Relaxed point defects in SnSc2Se4 (Pnma)

Each is one defect in a periodic cell, named by the atoms that it adds and removes. Nearby atoms may have rearranged, and its site needn't be the most stable one. Unless it was free, the lattice is the bulk crystal's, which may come from another functional.

One interstitial H atom (HSc24Se48Sn12, charge +1), relaxed in r2SCAN+rVV10:
85
Lattice="0 -11.666 0 -12.3152 0 0 0 0 -14.1542" pbc="T T T"
Se -10.816 -8.714 -13.622
Se -10.814 -4.863 -13.62
Se -10.775 -0.957 -13.634
Se -7.28 -8.728 -13.139
Se -7.282 -4.84 -13.135
Se -7.284 -0.951 -13.081
Sc -1.075 -8.712 -12.914
Sc -1.076 -4.845 -12.915
Sc -1.008 -0.951 -12.878
Sc -5.447 -6.783 -12.602
Sc -5.452 -2.902 -12.556
Sc -5.451 -10.671 -12.549
Se -3.657 -8.731 -11.924
Se -3.659 -4.837 -11.924
Se -3.641 -0.954 -11.926
Sn -9.107 -10.676 -11.557
Sn -9.084 -6.783 -11.597
Sn -9.107 -2.892 -11.551
Se -0.493 -10.651 -11.107
Se -0.506 -6.781 -11.118
Se -0.49 -2.911 -11.106
Se -6.642 -6.787 -10.176
Se -6.649 -10.65 -10.146
Se -6.646 -2.928 -10.147
Sn -2.924 -10.663 -9.679
Sn -2.918 -6.78 -9.658
Sn -2.92 -2.89 -9.682
Se -9.814 -8.727 -9.333
Se -9.807 -4.847 -9.33
Se -9.805 -0.954 -9.331
Sc -11.617 -10.66 -8.672
Sc -11.616 -6.786 -8.698
Sc -11.612 -2.915 -8.667
Sc -7.197 -8.681 -8.373
Sc -7.188 -4.896 -8.37
Sc -7.161 -0.956 -8.409
Se -1.143 -8.716 -8.133
Se -1.14 -4.851 -8.129
Se -1.13 -0.951 -8.149
Se -4.651 -8.727 -7.599
Se -4.644 -4.843 -7.601
Se -4.631 -0.951 -7.593
Se -7.676 -10.668 -6.622
Se -7.707 -6.786 -6.591
Se -7.677 -2.901 -6.619
Se -11.245 -10.683 -6.044
Se -11.233 -6.79 -6.048
Se -11.243 -2.888 -6.039
Sc -5.086 -10.658 -5.845
Sc -5.155 -6.78 -5.839
Sc -5.082 -2.908 -5.847
Sc -0.744 -8.752 -5.493
Sc -0.742 -4.813 -5.493
Sc -0.75 -0.95 -5.536
Se -2.532 -10.692 -4.789
Se -2.547 -6.783 -4.843
Se -2.527 -2.878 -4.8
Sn -8.47 -0.95 -4.789
Sn -9.508 -8.762 -4.51
Sn -9.502 -4.813 -4.507
Se -5.702 -8.733 -4.044
Se -5.703 -4.825 -4.041
Se -5.8 -0.952 -4.049
H -10.627 -0.915 -3.715
Se -11.876 -8.744 -3.046
Se -11.872 -4.839 -3.049
Se -11.93 -0.956 -2.999
Sn -3.269 -8.675 -2.653
Sn -3.273 -4.817 -2.641
Se -8.707 -6.779 -2.267
Se -8.672 -2.892 -2.26
Se -8.67 -10.671 -2.245
Sn -3.158 -0.897 -2.235
Sc -6.908 -8.708 -1.634
Sc -6.906 -4.844 -1.627
Sc -6.902 -0.947 -1.535
Sc -11.31 -6.789 -1.258
Sc -11.234 -10.636 -1.204
Sc -11.23 -2.947 -1.209
Se -5.063 -6.781 -1.075
Se -5.06 -10.681 -1.038
Se -5.055 -2.884 -1.042
Se -1.52 -10.71 -0.543
Se -1.553 -6.783 -0.523
Se -1.51 -2.857 -0.548

One interstitial H atom (HSc24Se48Sn12, charge -1), loosely relaxed in r2SCAN+rVV10:
85
Lattice="0 -11.666 0 -12.3152 0 0 0 0 -14.1542" pbc="T T T"
Se -10.78 -8.75 -13.662
Se -10.829 -4.818 -13.592
Se -10.825 -1.02 -13.592
Se -7.277 -8.748 -13.153
Se -7.264 -4.916 -13.18
Se -7.258 -0.904 -13.183
Sc -1.025 -8.748 -12.929
Sc -1.11 -4.833 -12.921
Sc -1.105 -1.001 -12.917
Sc -5.439 -10.661 -12.595
Sc -5.444 -6.835 -12.595
Sc -5.559 -2.915 -12.621
Se -3.726 -4.874 -11.967
Se -3.719 -0.957 -11.959
Se -3.616 -8.746 -11.945
Sn -9.021 -10.722 -11.539
Sn -9.033 -6.744 -11.534
Sn -9.377 -2.888 -11.549
Se -0.455 -10.706 -11.131
Se -0.456 -6.79 -11.131
Se -1.007 -2.92 -11.076
H -11.045 -2.901 -10.846
Se -6.598 -10.684 -10.148
Se -6.602 -6.813 -10.149
Se -6.491 -2.917 -10.113
Sn -2.826 -10.743 -9.66
Sn -2.826 -6.769 -9.659
Sn -3.534 -2.924 -9.713
Se -9.774 -8.75 -9.329
Se -9.725 -4.911 -9.298
Se -9.72 -0.92 -9.287
Sc -11.665 -2.917 -9.01
Sc -11.582 -10.698 -8.69
Sc -11.582 -6.802 -8.69
Sc -7.165 -8.749 -8.336
Sc -7.133 -4.867 -8.339
Sc -7.129 -0.967 -8.336
Se -1.095 -8.747 -8.112
Se -1.075 -4.889 -8.14
Se -1.08 -0.94 -8.144
Se -4.602 -8.749 -7.6
Se -4.583 -4.874 -7.57
Se -4.58 -0.962 -7.568
Se -7.646 -10.692 -6.58
Se -7.646 -6.805 -6.577
Se -7.636 -2.917 -6.59
Se -11.179 -2.915 -6.162
Se -11.171 -10.679 -6.047
Se -11.169 -6.823 -6.046
Sc -5.096 -10.671 -5.837
Sc -5.094 -6.828 -5.838
Sc -5.092 -2.917 -5.822
Sc -0.701 -8.744 -5.455
Sc -0.669 -4.844 -5.527
Sc -0.673 -0.979 -5.526
Se -2.484 -10.702 -4.843
Se -2.482 -6.79 -4.843
Se -2.479 -2.916 -4.841
Sn -9.424 -4.821 -4.572
Sn -9.428 -1.011 -4.572
Sn -9.378 -8.747 -4.496
Se -5.656 -8.75 -4.034
Se -5.649 -4.869 -4.043
Se -5.648 -0.965 -4.043
Se -11.808 -4.861 -3.077
Se -11.809 -0.978 -3.077
Se -11.799 -8.753 -3.049
Sn -3.216 -4.887 -2.618
Sn -3.217 -0.984 -2.61
Sn -3.248 -8.775 -2.543
Se -8.667 -10.695 -2.265
Se -8.67 -6.803 -2.268
Se -8.671 -2.917 -2.272
Sc -6.875 -8.75 -1.623
Sc -6.866 -4.87 -1.633
Sc -6.867 -0.964 -1.636
Sc -11.279 -2.922 -1.26
Sc -11.255 -10.709 -1.239
Sc -11.259 -6.795 -1.24
Se -5.018 -10.681 -1.083
Se -5.02 -6.824 -1.082
Se -5.05 -2.919 -1.076
Se -1.534 -2.916 -0.578
Se -1.507 -10.703 -0.535
Se -1.51 -6.8 -0.537

One interstitial H atom (HSc24Se48Sn12, atomic moments summing to 0.6 μB), loosely relaxed in r2SCAN+rVV10:
85
Lattice="0 -11.666 0 -12.3152 0 0 0 0 -14.1542" pbc="T T T"
Se -10.768 -8.751 -13.659
Se -10.815 -4.836 -13.617
Se -10.812 -1 -13.616
Se -7.275 -4.874 -13.153
Se -7.27 -0.947 -13.152
Se -7.263 -8.746 -13.131
Sc -1.087 -4.876 -12.961
Sc -1.084 -0.954 -12.959
Sc -1.014 -8.748 -12.923
Sc -5.428 -10.685 -12.579
Sc -5.434 -6.809 -12.579
Sc -5.503 -2.917 -12.633
Se -3.618 -8.747 -11.936
Se -3.677 -4.852 -11.936
Se -3.671 -0.98 -11.934
Sn -9.024 -10.69 -11.554
Sn -9.348 -2.895 -11.608
Sn -9.033 -6.788 -11.548
Se -0.447 -10.704 -11.132
Se -0.448 -6.791 -11.132
H -11.329 -2.915 -11.137
Se -0.718 -2.917 -11.1
Se -6.601 -10.694 -10.145
Se -6.606 -6.806 -10.144
Se -6.496 -2.916 -10.125
Sn -2.822 -10.722 -9.678
Sn -2.822 -6.782 -9.678
Sn -3.651 -2.917 -9.584
Se -9.77 -8.75 -9.334
Se -9.757 -4.872 -9.326
Se -9.757 -0.963 -9.322
Sc -11.632 -2.92 -8.801
Sc -11.58 -10.704 -8.686
Sc -11.578 -6.797 -8.686
Sc -7.159 -8.749 -8.339
Sc -7.161 -4.869 -8.336
Sc -7.162 -0.964 -8.336
Se -1.086 -8.747 -8.12
Se -1.078 -4.882 -8.131
Se -1.082 -0.949 -8.135
Se -4.602 -8.75 -7.602
Se -4.597 -4.86 -7.577
Se -4.597 -0.973 -7.576
Se -7.656 -10.695 -6.585
Se -7.654 -6.802 -6.582
Se -7.661 -2.915 -6.595
Se -11.186 -2.915 -6.111
Se -11.164 -10.68 -6.046
Se -11.163 -6.821 -6.045
Sc -5.107 -10.663 -5.837
Sc -5.101 -6.834 -5.837
Sc -5.125 -2.916 -5.804
Sc -0.695 -8.746 -5.469
Sc -0.682 -4.86 -5.519
Sc -0.684 -0.963 -5.518
Se -2.495 -2.914 -4.852
Se -2.494 -10.694 -4.85
Se -2.491 -6.8 -4.849
Sn -9.384 -8.749 -4.501
Sn -9.401 -4.846 -4.52
Sn -9.403 -0.992 -4.519
Se -5.668 -8.747 -4.033
Se -5.66 -4.878 -4.042
Se -5.661 -0.953 -4.042
Se -11.801 -8.754 -3.056
Se -11.812 -4.867 -3.075
Se -11.813 -0.973 -3.075
Sn -3.25 -8.765 -2.576
Sn -3.216 -4.876 -2.634
Sn -3.219 -0.982 -2.628
Se -8.658 -10.697 -2.259
Se -8.66 -6.801 -2.261
Se -8.667 -2.916 -2.255
Sc -6.868 -8.75 -1.606
Sc -6.86 -4.867 -1.619
Sc -6.861 -0.968 -1.619
Sc -11.244 -10.699 -1.254
Sc -11.247 -6.806 -1.253
Sc -11.286 -2.922 -1.267
Se -5.023 -10.687 -1.065
Se -5.024 -6.818 -1.064
Se -5.036 -2.919 -1.083
Se -1.506 -6.816 -0.551
Se -1.532 -2.915 -0.563
Se -1.505 -10.685 -0.549
